Relaxed point defects in NSrF2KCa (R3m)

Each is one defect in a periodic cell, named by the atoms that it adds and removes. Nearby atoms may have rearranged, and its site needn't be the most stable one. Unless it was free, the lattice is the bulk crystal's, which may come from another functional.

One F vacancy (Ca8F15K8N8Sr8, charge +1), relaxed in r2SCAN:
47
Lattice="-9.3703 3.246 0 -1.8741 -9.7379 0 3.7481 -2.164 9.3965" pbc="T T T"
N -11.221 -6.48 0.02
N -7.516 -6.475 0.017
N -3.754 -6.489 0.034
N -9.373 -3.274 0.022
N -5.629 -3.24 0.041
N -1.865 -3.239 0.029
N -7.498 -0.002 0.044
N -3.746 0.012 0.024
Sr -5.625 -7.572 1.452
Sr -1.892 -7.568 1.496
Sr -7.479 -4.306 1.499
Sr -3.744 -4.312 1.472
Sr -9.377 -1.085 1.487
Sr -5.621 -1.083 1.474
Sr -1.875 -1.085 1.467
Sr -7.502 2.142 1.495
F -3.777 -8.631 3.04
F -9.376 -5.407 3.017
F -5.62 -5.437 3.045
F -1.863 -5.414 3.016
F -7.498 -2.168 3.013
F -3.74 -2.161 3.013
F -0.003 -2.163 3.005
F -5.591 1.109 3.04
K -7.548 -6.457 4.629
K -3.675 -6.451 4.64
K -3.741 -0.062 4.623
K -7.508 -0.017 4.743
K -1.849 -9.772 4.762
K 0.01 -6.509 4.789
K -5.631 -3.209 4.768
K -1.885 -3.236 4.777
F 0.104 -10.821 6.073
F -1.954 -7.587 6.075
F -7.455 -4.421 6.086
F -3.792 -4.396 6.079
F -0.006 -4.33 6.093
F -5.559 -0.993 6.077
F -1.927 -1.006 6.079
Ca 0.005 -10.814 8.309
Ca -1.875 -7.554 8.313
Ca 1.87 -7.573 8.323
Ca -3.75 -4.327 8.318
Ca 0.001 -4.322 8.322
Ca -5.612 -1.088 8.312
Ca -1.888 -1.084 8.315
Ca -5.621 -7.575 8.424

One F vacancy (Ca8F15K8N8Sr8, charge -1), loosely relaxed in r2SCAN:
47
Lattice="-9.3703 3.246 0 -1.8741 -9.7379 0 3.7481 -2.164 9.3965" pbc="T T T"
N -3.758 -6.489 0.025
N -5.629 -3.248 0.02
N -1.871 -3.244 0.007
N -7.499 0.004 0.023
N -3.74 0.01 0.025
N -1.867 -9.735 0.097
N -7.506 -6.482 0.103
N -9.359 -3.243 0.099
Sr -5.629 -7.574 1.502
Sr -1.881 -7.568 1.492
Sr -7.487 -4.33 1.507
Sr -3.75 -4.328 1.45
Sr -9.373 -1.062 1.455
Sr -5.62 -1.073 1.454
Sr -1.876 -1.079 1.471
Sr -7.49 2.166 1.511
F -3.736 -8.668 2.98
F -9.39 -5.384 3.018
F -5.599 -5.382 2.978
F -1.865 -5.387 2.979
F -3.751 -2.192 2.982
F 0.015 -2.171 3.01
F -7.476 -2.136 2.996
F -5.658 1.035 2.994
K -1.938 -9.698 4.736
K 0.014 -6.435 4.682
K -5.605 -3.322 4.727
K -1.828 -3.258 4.676
K -7.559 -6.472 4.803
K -3.71 -6.479 4.795
K -3.757 -0.072 4.805
K -7.47 0.006 4.76
F -0.127 -10.813 6.082
F -1.755 -7.54 6.078
F -3.657 -4.259 6.07
F 0.009 -4.318 6.078
F -7.554 -4.242 6.072
F -5.678 -1.207 6.077
F -1.831 -1.189 6.088
Ca 0.036 -10.813 8.31
Ca -1.91 -7.577 8.306
Ca 1.9 -7.609 8.3
Ca -3.759 -4.345 8.296
Ca -0.005 -4.318 8.306
Ca -5.605 -1.048 8.3
Ca -1.887 -1.047 8.315
Ca -5.629 -7.564 8.352

One N vacancy (Ca8F16K8N7Sr8, charge +3), loosely relaxed in r2SCAN:
47
Lattice="-9.3703 3.246 0 -1.8741 -9.7379 0 3.7481 -2.164 9.3965" pbc="T T T"
N -3.73 -6.553 0.038
N -1.851 -3.218 0.037
N -3.704 0.01 0.031
N -7.549 -6.484 0.052
N -9.385 -3.279 0.054
N -5.621 -3.248 0.056
N -7.554 0.058 0.053
Sr -5.587 -7.593 1.546
Sr -3.785 -4.322 1.503
Sr -5.644 -1.116 1.509
Sr -1.862 -7.378 1.595
Sr -7.493 -4.322 1.575
Sr -2.042 -1.178 1.572
Sr -9.371 -1.035 1.565
Sr -7.318 2.076 1.622
F -3.646 -8.707 2.862
F -9.468 -5.456 2.88
F -0.007 -2.037 2.865
F -5.597 -5.435 2.96
F -1.88 -5.375 2.986
F -7.515 -2.151 2.965
F -3.765 -2.182 2.966
F -5.583 1.05 2.976
K -1.905 -9.722 4.708
K -7.481 -6.451 4.746
K -5.618 -3.295 4.706
K -7.514 -0.031 4.743
K -3.711 -6.466 4.753
K -0.006 -6.514 4.823
K -1.907 -3.242 4.83
K -3.707 -0.013 4.754
F 0.012 -10.817 5.997
F -5.613 -7.574 6.019
F -5.606 -1.106 6.005
F -7.466 -4.305 6.125
F -0.005 -4.329 6.093
F -1.836 -1.061 6.137
F -1.907 -7.614 6.159
F -3.796 -4.339 6.17
Ca -0.37 -10.622 8.122
Ca -5.253 -7.349 8.145
Ca -5.647 -1.489 8.134
Ca 1.865 -7.627 8.322
Ca 0.004 -4.318 8.294
Ca -1.929 -1.07 8.334
Ca -1.86 -7.542 8.359
Ca -3.707 -4.318 8.37

One N vacancy (Ca8F16K8N7Sr8, charge +1), relaxed in r2SCAN:
47
Lattice="-9.3703 3.246 0 -1.8741 -9.7379 0 3.7481 -2.164 9.3965" pbc="T T T"
N -7.526 -6.489 0.05
N -3.74 -6.514 0.033
N -9.382 -3.268 0.041
N -5.619 -3.24 0.046
N -1.865 -3.228 0.04
N -7.514 0.026 0.045
N -3.735 0.007 0.037
Sr -5.607 -7.577 1.51
Sr -1.872 -7.473 1.512
Sr -7.498 -4.323 1.518
Sr -3.767 -4.326 1.485
Sr -9.365 -1.065 1.513
Sr -5.635 -1.097 1.498
Sr -1.964 -1.127 1.507
Sr -7.413 2.117 1.531
F -3.732 -8.659 2.952
F -9.39 -5.41 2.965
F -5.612 -5.422 2.986
F -1.867 -5.409 2.988
F -7.499 -2.16 2.995
F -3.742 -2.166 2.985
F -0.009 -2.142 2.96
F -5.622 1.078 2.997
K -1.915 -9.715 4.695
K -3.701 -6.472 4.73
K -5.604 -3.302 4.716
K -7.499 -6.492 4.763
K 0.007 -6.506 4.768
K -1.873 -3.233 4.764
K -7.495 -0.01 4.764
K -3.754 0 4.762
F -0.061 -10.788 6.037
F -5.565 -7.548 6.045
F -5.618 -1.161 6.047
F -1.872 -7.594 6.114
F -7.479 -4.323 6.097
F -3.733 -4.331 6.118
F -0.006 -4.335 6.083
F -1.866 -1.066 6.098
Ca -0.155 -10.738 8.234
Ca -5.481 -7.492 8.244
Ca -5.63 -1.248 8.243
Ca -1.882 -7.559 8.334
Ca 1.874 -7.582 8.314
Ca -3.74 -4.33 8.337
Ca -0.004 -4.324 8.3
Ca -1.894 -1.071 8.315

One N vacancy (Ca8F16K8N7Sr8, charge -1, atomic moments summing to 0.6 μB), relaxed in r2SCAN:
47
Lattice="-9.3703 3.246 0 -1.8741 -9.7379 0 3.7481 -2.164 9.3965" pbc="T T T"
N -7.54 -6.461 0.049
N -5.61 -3.226 0.039
N -3.801 -6.487 0.069
N -1.868 -3.309 0.08
N -9.308 -3.237 0.09
N -7.517 0.035 0.06
N -3.794 0.031 0.071
Sr -1.871 -7.497 1.444
Sr -1.951 -1.123 1.448
Sr -5.62 -7.568 1.499
Sr -7.494 -4.332 1.525
Sr -3.759 -4.323 1.462
Sr -9.364 -1.069 1.518
Sr -5.626 -1.095 1.498
Sr -7.421 2.126 1.567
F -3.838 -8.597 2.979
F -5.611 -5.455 3.024
F -9.281 -5.385 3.038
F -1.863 -5.412 2.994
F -7.473 -2.155 3.038
F -0.001 -2.228 3.038
F -3.734 -2.15 2.997
F -5.645 1.063 3.062
K -2.001 -9.66 4.578
K -5.585 -3.359 4.648
K 0.002 -6.515 4.716
K -3.64 -6.435 4.679
K -1.89 -3.2 4.735
K -3.754 0.007 4.732
K -7.477 -6.527 4.928
K -7.484 -0.041 4.918
F -0.26 -10.695 5.952
F -5.36 -7.584 6.015
F -5.481 -1.303 6.01
F -1.859 -7.593 6.098
F -0.139 -4.393 6.067
F -3.722 -4.332 6.115
F -7.476 -4.213 6.075
F -1.869 -1.052 6.099
Ca -0.106 -10.765 8.162
Ca -5.547 -7.464 8.215
Ca -5.683 -1.241 8.21
Ca 1.875 -7.668 8.289
Ca -1.887 -7.55 8.328
Ca -3.72 -4.307 8.348
Ca 0.053 -4.297 8.28
Ca -1.921 -1.044 8.33

One N vacancy (Ca8F16K8N7Sr8, charge +2, atomic moments summing to 0.2 μB), relaxed in r2SCAN:
47
Lattice="-9.3703 3.246 0 -1.8741 -9.7379 0 3.7481 -2.164 9.3965" pbc="T T T"
N -3.73 -6.533 0.033
N -9.395 -3.281 0.042
N -1.851 -3.213 0.037
N -7.527 0.041 0.049
N -3.716 0.007 0.032
N -7.541 -6.491 0.051
N -5.624 -3.243 0.051
Sr -5.597 -7.58 1.522
Sr -7.497 -4.32 1.541
Sr -3.776 -4.323 1.49
Sr -2.003 -1.151 1.543
Sr -9.367 -1.061 1.531
Sr -5.636 -1.11 1.502
Sr -1.87 -7.429 1.559
Sr -7.373 2.099 1.574
F -3.689 -8.685 2.909
F -9.432 -5.433 2.923
F -0.011 -2.097 2.913
F -5.606 -5.425 2.974
F -1.875 -5.403 2.982
F -7.504 -2.155 2.98
F -3.745 -2.168 2.973
F -5.61 1.073 2.977
K -1.904 -9.724 4.71
K -7.492 -6.47 4.747
K -3.713 -6.475 4.748
K -5.607 -3.284 4.718
K -7.503 -0.018 4.746
K -3.735 -0.002 4.748
K 0.001 -6.511 4.786
K -1.885 -3.24 4.785
F -0.013 -10.808 6.032
F -5.604 -7.566 6.049
F -5.611 -1.115 6.042
F -1.884 -7.604 6.13
F -7.471 -4.316 6.104
F -3.758 -4.332 6.135
F -0.002 -4.332 6.083
F -1.861 -1.064 6.107
Ca -0.222 -10.7 8.205
Ca -5.409 -7.452 8.224
Ca -5.627 -1.321 8.216
Ca -1.874 -7.555 8.342
Ca 1.869 -7.585 8.312
Ca -3.735 -4.33 8.346
Ca -0.007 -4.33 8.294
Ca -1.899 -1.074 8.316

One K vacancy (Ca8F16K7N8Sr8, charge -1), relaxed in r2SCAN:
47
Lattice="-9.3703 3.246 0 -1.8741 -9.7379 0 3.7481 -2.164 9.3965" pbc="T T T"
N -7.508 -6.477 0.032
N -5.604 -3.227 0.03
N -1.868 -3.244 0.025
N -7.498 -0.006 0.027
N -1.872 -9.742 0.051
N -3.742 -6.481 0.052
N -3.751 -0.007 0.053
Sr -5.639 -7.564 1.482
Sr -1.876 -7.601 1.518
Sr -7.486 -4.311 1.452
Sr -3.737 -4.323 1.481
Sr -9.363 -1.1 1.452
Sr -5.622 -1.076 1.48
Sr -1.851 -1.07 1.524
Sr -7.523 2.176 1.514
F -3.838 -8.6 2.91
F -9.275 -5.354 2.897
F 0.003 -2.283 2.902
F -5.62 -5.397 2.997
F -1.865 -5.417 2.992
F -7.487 -2.163 3.001
F -3.742 -2.162 3.007
F -5.625 1.085 3
K -3.723 -6.566 4.731
K -0.019 -6.571 4.726
K -7.591 -6.464 4.728
K -5.591 -3.235 4.734
K -1.791 -3.205 4.736
K -3.681 0.028 4.741
K -7.54 0.057 4.73
F -3.707 -4.344 6.043
F -5.672 -7.535 6.069
F -1.867 -7.439 6.146
F 0.033 -4.386 6.082
F -7.457 -4.299 6.086
F -5.629 -1.064 6.061
F 0.133 -10.898 6.167
F -2.026 -1.173 6.157
Ca -0.008 -10.819 8.342
Ca -5.635 -7.579 8.306
Ca -1.869 -7.573 8.32
Ca 1.871 -7.579 8.318
Ca -3.73 -4.326 8.285
Ca 0.021 -4.321 8.317
Ca -5.621 -1.07 8.307
Ca -1.874 -1.069 8.33
N -5.617 -5.416 9.392

One Sr vacancy (Ca8F16K8N8Sr7, charge -2), loosely relaxed in r2SCAN:
47
Lattice="-9.3703 3.246 0 -1.8741 -9.7379 0 3.7481 -2.164 9.3965" pbc="T T T"
N -5.633 -3.31 0.05
N -1.823 -3.237 0.039
N -7.476 0.006 0.038
N -1.931 -9.708 0.056
N -9.347 -3.211 0.05
Sr -1.971 -7.564 1.447
Sr -3.785 -4.425 1.436
Sr -1.935 -1.016 1.446
Sr -7.475 -4.403 1.458
Sr -9.348 -1.073 1.481
Sr -5.564 -1.034 1.452
Sr -7.429 2.192 1.458
F -9.362 -5.436 3.018
F -1.889 -5.417 3.03
F -7.524 -2.166 3.046
F -0.022 -2.186 3.05
F -3.728 -2.119 3.025
F -3.485 -8.782 3.137
F -5.595 -5.133 3.121
F -5.882 0.924 3.118
K -7.45 -6.513 4.603
K -3.714 0.088 4.64
K -0.033 -6.588 4.706
K -3.776 -6.521 4.67
K -1.903 -3.227 4.738
K -1.802 -9.803 4.808
K -5.584 -3.131 4.755
K -7.557 -0.033 4.835
F -5.656 -7.536 6.033
F -0.087 -4.454 6.028
F -7.442 -4.323 5.997
F 0.107 -10.815 6.137
F -1.913 -7.601 6.12
F -3.752 -4.355 6.092
F -1.899 -1.066 6.104
F -5.553 -0.981 6.114
Ca -5.721 -7.519 8.278
Ca 1.959 -7.528 8.259
Ca -0.008 -4.459 8.279
Ca -3.712 -4.349 8.348
Ca -0.106 -10.772 8.395
Ca -1.897 -7.701 8.395
Ca -5.598 -1.027 8.358
Ca -1.807 -1.031 8.381
N -0.028 -2.371 9.237
N -3.938 -8.572 9.271
N 0.166 -8.562 9.254

One Sr vacancy (Ca8F16K8N8Sr7, charge -1, atomic moments summing to 0.7 μB), relaxed in r2SCAN:
47
Lattice="-9.3703 3.246 0 -1.8741 -9.7379 0 3.7481 -2.164 9.3965" pbc="T T T"
N -9.317 -3.255 0.045
N -1.833 -3.226 0.037
N -7.488 0.01 0.027
N -1.895 -9.711 0.066
N -5.632 -3.302 0.055
Sr -1.965 -7.559 1.473
Sr -3.776 -4.403 1.467
Sr -7.453 -4.342 1.521
Sr -9.359 -1.079 1.472
Sr -5.583 -1.025 1.482
Sr -1.925 -1.016 1.469
Sr -7.482 2.145 1.515
F -9.341 -5.44 2.991
F -1.872 -5.419 3.001
F -7.517 -2.16 3.009
F -0.018 -2.183 3.008
F -3.73 -2.114 2.988
F -3.481 -8.79 3.113
F -5.606 -5.126 3.109
F -5.909 0.928 3.112
K -7.44 -6.52 4.635
K -3.731 0.106 4.613
K -0.032 -6.583 4.713
K -3.783 -6.52 4.664
K -1.904 -3.248 4.71
K -1.807 -9.798 4.8
K -5.57 -3.133 4.758
K -7.557 -0.032 4.85
F -7.441 -4.316 6.013
F -1.922 -7.6 6.119
F -5.631 -7.546 6.088
F -3.743 -4.358 6.091
F -0.09 -4.445 6.055
F -1.925 -1.083 6.063
F -5.546 -0.98 6.11
F 0.091 -10.81 6.158
Ca -5.711 -7.539 8.309
Ca 1.955 -7.538 8.265
Ca -0.01 -4.435 8.294
Ca -3.706 -4.348 8.334
Ca -1.868 -1.119 8.306
Ca -5.617 -1.031 8.341
Ca -0.099 -10.764 8.401
Ca -1.846 -7.642 8.361
N -0.052 -2.332 9.241
N -3.889 -8.616 9.285
N 0.152 -8.551 9.252

One Ca vacancy (Ca7F16K8N8Sr8, charge -2), loosely relaxed in r2SCAN:
47
Lattice="-9.3703 3.246 0 -1.8741 -9.7379 0 3.7481 -2.164 9.3965" pbc="T T T"
N -3.697 -6.511 0.025
N -1.922 -3.252 0.031
N -3.775 -0.046 0.049
N -7.478 0.054 0.002
N -7.258 -6.607 0.203
N -9.354 -2.987 0.181
N -0.214 -0.131 0.182
Sr -1.762 -7.638 1.311
Sr -7.575 -4.376 1.308
Sr -7.484 2.287 1.314
Sr -3.768 -4.369 1.45
Sr -5.669 -1.081 1.447
Sr -1.926 -1.11 1.542
Sr -9.373 -0.999 1.513
Sr -5.558 -7.614 1.579
F -9.371 -5.375 2.975
F -5.597 -5.365 3.014
F -1.888 -5.332 3.049
F -3.816 -2.226 3.046
F -5.662 1.006 3.018
F -3.68 -8.689 3.065
F -7.483 -2.113 3.052
F -0.01 -2.149 3.105
K -1.847 -9.722 4.693
K -7.574 -6.455 4.699
K 0.001 -6.464 4.671
K -5.667 -3.283 4.7
K -7.481 0.025 4.733
K -3.667 -6.47 4.758
K -1.881 -3.227 4.752
K -3.761 -0.088 4.786
F -5.642 -7.561 5.631
F -0.036 -10.827 6.108
F -1.786 -7.606 6.083
F -7.542 -4.285 6.072
F -3.767 -4.269 6.074
F 0.002 -4.328 6.065
F -5.686 -1.147 6.097
F -1.793 -1.075 6.09
Ca -1.874 -7.644 8.332
Ca 1.929 -7.581 8.324
Ca -3.805 -4.307 8.32
Ca -0.013 -4.342 8.32
Ca -5.655 -1.046 8.344
Ca -1.83 -1.022 8.343
Ca 0.012 -10.867 8.357
N -1.892 -5.422 9.383

One Ca vacancy (Ca7F16K8N8Sr8, charge -1, atomic moments summing to 0.7 μB), relaxed in r2SCAN:
47
Lattice="-9.3703 3.246 0 -1.8741 -9.7379 0 3.7481 -2.164 9.3965" pbc="T T T"
N -3.701 -6.497 0.03
N -1.898 -3.291 0.025
N -3.78 -0.036 0.048
N -7.27 -6.58 0.219
N -9.354 -3.017 0.157
N -0.214 -0.103 0.202
Sr -7.481 2.285 1.337
Sr -1.852 -7.645 1.39
Sr -7.488 -4.383 1.398
Sr -3.765 -4.358 1.469
Sr -5.651 -1.066 1.473
Sr -1.933 -1.112 1.538
Sr -9.364 -0.993 1.504
Sr -5.575 -7.615 1.588
F -3.667 -8.675 3.034
F -9.375 -5.367 2.953
F -5.613 -5.351 2.988
F -1.862 -5.359 3
F -7.504 -2.151 3.003
F -3.804 -2.21 3.036
F -0.001 -2.199 3.038
F -5.67 1.025 2.999
K -1.849 -9.747 4.695
K -7.565 -6.479 4.71
K -0.012 -6.465 4.683
K -5.652 -3.274 4.709
K -1.87 -3.231 4.736
K -7.484 0.012 4.723
K -3.678 -6.477 4.753
K -3.753 -0.048 4.8
F -5.631 -7.542 5.693
F -0.041 -10.844 6.113
F -1.799 -7.62 6.087
F -7.543 -4.289 6.065
F -3.742 -4.274 6.071
F -0.002 -4.325 6.083
F -5.678 -1.135 6.097
F -1.803 -1.088 6.102
Ca -1.886 -7.629 8.329
Ca 1.85 -7.572 8.29
Ca -3.721 -4.284 8.291
Ca -0.005 -4.332 8.327
Ca -5.657 -1.036 8.331
Ca -1.841 -1.024 8.345
Ca 0.003 -10.852 8.354
N -1.892 -5.411 9.385
N -3.754 -2.141 9.39

One interstitial F atom (Ca8F17K8N8Sr8, charge -1), relaxed in r2SCAN:
49
Lattice="-9.3703 3.246 0 -1.8741 -9.7379 0 3.7481 -2.164 9.3965" pbc="T T T"
N -3.75 -6.493 0.046
N -7.49 -6.482 0.057
N -1.876 -3.299 0.149
N -9.361 -3.244 0.058
N -5.627 -3.243 0.06
N -7.503 0.003 0.069
N -3.808 0.03 0.145
N -1.824 -9.707 0.151
Sr -5.612 -7.572 1.486
Sr -1.893 -7.568 1.494
Sr -7.492 -4.318 1.485
Sr -3.755 -4.321 1.486
Sr -9.367 -1.068 1.512
Sr -5.627 -1.086 1.51
Sr -1.875 -1.079 1.503
Sr -7.504 2.149 1.517
F -3.749 -8.631 3.043
F -9.34 -5.401 3.031
F -5.612 -5.409 3.039
F -3.744 -2.151 3.034
F -1.896 -5.43 3.056
F -7.511 -2.181 3.065
F -0.005 -2.169 3.066
F -5.615 1.095 3.081
K -1.887 -9.723 4.702
K -0.019 -6.56 4.742
K -7.44 -6.446 4.74
K -5.614 -3.269 4.714
K -1.933 -3.227 4.74
K -3.687 0.024 4.738
K -3.747 -6.486 4.769
K -7.489 -0.005 4.925
F 0.018 -10.569 6.055
F -5.62 -7.576 6.125
F -1.914 -7.602 6.103
F -0.22 -4.458 6.056
F -7.47 -4.279 6.121
F -3.775 -4.341 6.11
F -5.385 -1.2 6.066
F -1.822 -1.076 6.117
F 1.873 -3.244 7.398
Ca -0.004 -10.913 8.292
Ca -1.866 -7.569 8.338
Ca -3.744 -4.312 8.346
Ca 0.077 -4.276 8.293
Ca -5.705 -1.035 8.302
Ca -5.616 -7.573 8.368
Ca 1.878 -7.578 8.361
Ca -1.893 -1.076 8.36

One interstitial N atom (Ca8F16K8N9Sr8, charge +1, atomic moments summing to 1.2 μB), loosely relaxed in r2SCAN:
49
Lattice="-9.3703 3.246 0 -1.8741 -9.7379 0 3.7481 -2.164 9.3965" pbc="T T T"
N -1.901 -9.712 0.023
N -3.74 -6.415 0.018
N -5.669 -3.168 0.002
N -7.508 -6.418 0.051
N -9.401 -3.203 0.078
N -7.506 0.043 0.064
N -1.547 -3.387 0.333
Sr -3.827 -4.279 1.431
Sr -1.908 -0.963 1.433
Sr -5.637 -7.51 1.471
Sr -1.888 -7.514 1.52
Sr -7.494 -4.31 1.497
Sr -5.601 -1.017 1.495
Sr -7.519 2.219 1.526
Sr -9.191 -1.15 1.682
F -3.722 -2.118 2.902
F -3.761 -8.658 2.958
F -9.37 -5.364 3.004
F -1.884 -5.383 2.989
F -5.559 -5.339 2.965
F 0.01 -2.125 2.987
F -5.6 1.131 2.996
F -7.383 -2.172 3.065
K -1.933 -3.168 4.613
K -1.866 -9.751 4.745
K -7.452 -6.463 4.717
K -3.691 0.058 4.741
K 0.037 -6.52 4.791
K -3.723 -6.449 4.754
K -5.541 -3.223 4.759
K -7.418 0.032 4.792
F -0.075 -4.254 5.887
F 0.05 -10.771 6.074
F -1.877 -7.588 6.073
F -5.602 -7.539 6.109
F -7.397 -4.326 6.095
F -3.66 -4.297 6.124
F -5.515 -1.061 6.097
F -1.861 -1.097 6.11
Ca -0.428 -4.028 8.056
Ca -0.015 -10.763 8.291
Ca 1.881 -7.632 8.3
Ca -5.631 -7.524 8.337
Ca -1.894 -7.515 8.291
Ca -3.836 -4.281 8.342
Ca -5.524 -0.99 8.302
Ca -1.92 -0.957 8.33
N 1.447 -5.111 8.806
N -0.041 -2.077 9.393

One interstitial N atom (Ca8F16K8N9Sr8, charge +3), loosely relaxed in r2SCAN:
49
Lattice="-9.3703 3.246 0 -1.8741 -9.7379 0 3.7481 -2.164 9.3965" pbc="T T T"
N -1.88 -9.718 0.028
N -1.916 -3.243 0.036
N -3.769 -0.015 0.006
N -3.797 -6.432 0.053
N -5.332 -3.41 0.14
Sr -5.637 -7.55 1.532
Sr -1.881 -7.634 1.511
Sr -7.625 -4.402 1.473
Sr -9.301 -1.11 1.499
Sr -1.888 -1.064 1.546
Sr -5.623 -0.941 1.496
Sr -7.522 2.172 1.474
Sr -3.561 -4.435 1.684
F -7.422 -2.207 2.813
F -3.745 -8.652 2.936
F -9.343 -5.428 2.92
F -5.654 -5.349 2.871
F -3.808 -2.172 2.872
F 0.037 -2.198 2.914
F -5.636 1.071 2.93
F -1.742 -5.481 2.969
K -5.663 -3.212 4.58
K -1.826 -9.784 4.692
K -3.714 -6.576 4.729
K 0.103 -6.527 4.737
K -1.779 -3.224 4.722
K -7.409 0.016 4.745
K -7.475 -6.477 4.778
K -3.751 -0.061 4.762
F -3.757 -4.307 5.828
F -5.607 -7.616 6.049
F -1.784 -7.62 6.025
F 0.079 -4.348 6.028
F 0.016 -10.823 6.134
F -7.349 -4.306 6.129
F -5.6 -1.194 6.143
F -1.817 -1.065 6.062
Ca -4.327 -4.015 7.909
Ca -1.913 -7.869 8.181
Ca -5.628 -7.602 8.246
Ca 0.235 -4.166 8.188
Ca 0.006 -10.804 8.337
Ca 1.754 -7.542 8.307
Ca -1.877 -1.101 8.255
Ca -5.653 -0.994 8.327
N -2.429 -5.105 8.85
N -5.613 -5.402 9.344
N -3.751 -2.216 9.343
N -3.75 -8.653 9.393

One interstitial N atom (Ca8F16K8N9Sr8, charge -1), loosely relaxed in r2SCAN:
49
Lattice="-9.3703 3.246 0 -1.8741 -9.7379 0 3.7481 -2.164 9.3965" pbc="T T T"
N -7.6 -6.427 0.02
N -3.728 0.038 0.046
N -9.307 -3.224 0.072
N -1.866 -3.238 0.054
N -7.48 0.049 0.057
N 0.018 -0.034 0.095
N -3.308 -6.713 0.481
Sr -5.572 -7.464 1.377
Sr -3.795 -4.362 1.359
Sr -7.456 -4.275 1.463
Sr -9.386 -1.08 1.502
Sr -5.598 -1.043 1.48
Sr -1.867 -1.043 1.504
Sr -7.466 2.17 1.495
Sr -1.686 -7.657 1.714
F -5.625 -5.362 2.981
F -3.747 -2.192 3.01
F -5.552 1.124 3.026
F -3.672 -8.788 3.141
F -9.193 -5.463 3.144
F -1.685 -5.385 3.14
F 0.04 -2.164 3.06
F -7.441 -2.138 3.054
K -3.771 -6.45 4.573
K -1.839 -3.266 4.741
K -5.568 -3.239 4.739
K -7.373 -6.508 4.777
K -7.425 0.013 4.751
K -3.697 0.002 4.759
K -1.769 -9.808 4.859
K 0.122 -6.506 4.856
F -1.955 -7.517 5.88
F -5.501 -7.582 6.119
F -3.711 -4.363 6.075
F 0.069 -4.288 6.098
F -5.57 -1.1 6.108
F -1.852 -1.122 6.109
F 0.177 -10.861 6.164
F -7.337 -4.371 6.156
Ca -2.178 -7.36 8.109
Ca 0.019 -4.295 8.331
Ca -3.783 -4.236 8.322
Ca -1.855 -1.02 8.34
Ca 0.042 -10.725 8.41
Ca 1.834 -7.619 8.401
Ca -5.692 -7.545 8.361
Ca -5.621 -1.058 8.358
N -0.495 -8.342 8.997
N -1.928 -5.269 9.39

One interstitial N atom (Ca8F16K8N9Sr8, charge -3), relaxed in r2SCAN:
49
Lattice="-9.3703 3.246 0 -1.8741 -9.7379 0 3.7481 -2.164 9.3965" pbc="T T T"
N -9.283 -3.209 0
N -3.669 0.009 0.012
N -9.302 3.2 0.015
N -7.424 -6.452 0.077
Sr -5.539 -7.567 1.425
Sr -7.447 -4.243 1.482
Sr -5.565 -1.063 1.45
Sr -1.78 -1.103 1.464
Sr -7.433 2.17 1.486
Sr -3.616 -4.35 1.638
Sr -9.396 -1.097 1.595
Sr -1.835 -7.447 1.659
N -1.794 -5.353 2.92
F -5.815 0.925 2.949
F -3.316 -8.988 2.995
F -9.193 -5.449 3.027
F -5.667 -4.839 2.996
F -7.365 -2.081 3.01
F 0.14 -2.09 3.025
F -3.712 -2.002 3.005
F -5.388 -7.415 3.671
K 0.055 -6.424 4.73
K -1.796 -3.225 4.709
K -7.453 0.02 4.737
K -3.57 0.123 4.75
K -1.648 -9.732 4.766
K -7.294 -6.399 4.796
K -5.553 -3.061 4.772
K -3.555 -6.359 4.919
F 0.2 -10.832 6.114
F 0.094 -4.256 6.127
F -7.382 -4.225 6.147
F -3.728 -4.096 6.142
F -1.691 -1.022 6.087
F -5.515 -0.917 6.085
F -1.695 -7.641 6.167
F -5.514 -7.551 6.304
Ca 0.06 -4.329 8.341
Ca -3.727 -4.249 8.343
Ca -5.533 -1.073 8.317
Ca -1.777 -1.023 8.312
Ca 0.129 -10.815 8.353
Ca 1.935 -7.551 8.396
Ca -5.584 -7.536 8.443
Ca -1.799 -7.519 8.372
N 1.947 -5.353 9.342
N 0.035 -8.657 9.369
N -1.861 -5.339 9.35
N -3.613 -2.082 9.361

One interstitial N atom (Ca8F16K8N9Sr8, charge +2, atomic moments summing to 0.6 μB), loosely relaxed in r2SCAN:
49
Lattice="-9.3703 3.246 0 -1.8741 -9.7379 0 3.7481 -2.164 9.3965" pbc="T T T"
N -1.898 -9.717 0.009
N -3.726 -6.405 0.036
N -7.519 -6.411 0.055
N -9.376 -3.188 0.1
N -7.555 0.047 0.056
N -1.58 -3.405 0.265
Sr -1.89 -0.956 1.448
Sr -5.648 -7.513 1.485
Sr -1.887 -7.524 1.536
Sr -7.505 -4.331 1.527
Sr -3.858 -4.327 1.514
Sr -5.584 -1.021 1.517
Sr -7.532 2.221 1.556
Sr -9.187 -1.149 1.707
F -3.762 -8.661 2.935
F -1.898 -5.33 2.936
F -3.707 -2.125 2.873
F -9.364 -5.364 2.991
F -5.582 -5.362 2.976
F -7.372 -2.178 3.037
F -0.022 -2.122 2.953
F -5.606 1.119 2.971
K -1.928 -3.156 4.617
K -7.449 -6.484 4.74
K -3.675 0.058 4.735
K -1.88 -9.756 4.766
K -3.715 -6.453 4.785
K 0.045 -6.524 4.804
K -5.536 -3.23 4.775
K -7.424 0.053 4.766
F -0.05 -4.248 5.876
F 0.041 -10.771 6.086
F -5.593 -7.556 6.123
F -1.866 -7.592 6.086
F -7.393 -4.332 6.092
F -3.638 -4.291 6.139
F -1.875 -1.107 6.14
F -5.536 -1.048 6.058
Ca -0.472 -3.968 8.009
Ca -5.448 -0.921 8.235
Ca -0.012 -10.749 8.291
Ca 1.894 -7.69 8.28
Ca -5.625 -7.495 8.337
Ca -1.88 -7.536 8.294
Ca -3.846 -4.275 8.335
Ca -1.903 -0.939 8.342
N 1.377 -5.134 8.834
N -1.855 -5.335 9.391
N -0.04 -2.087 9.393
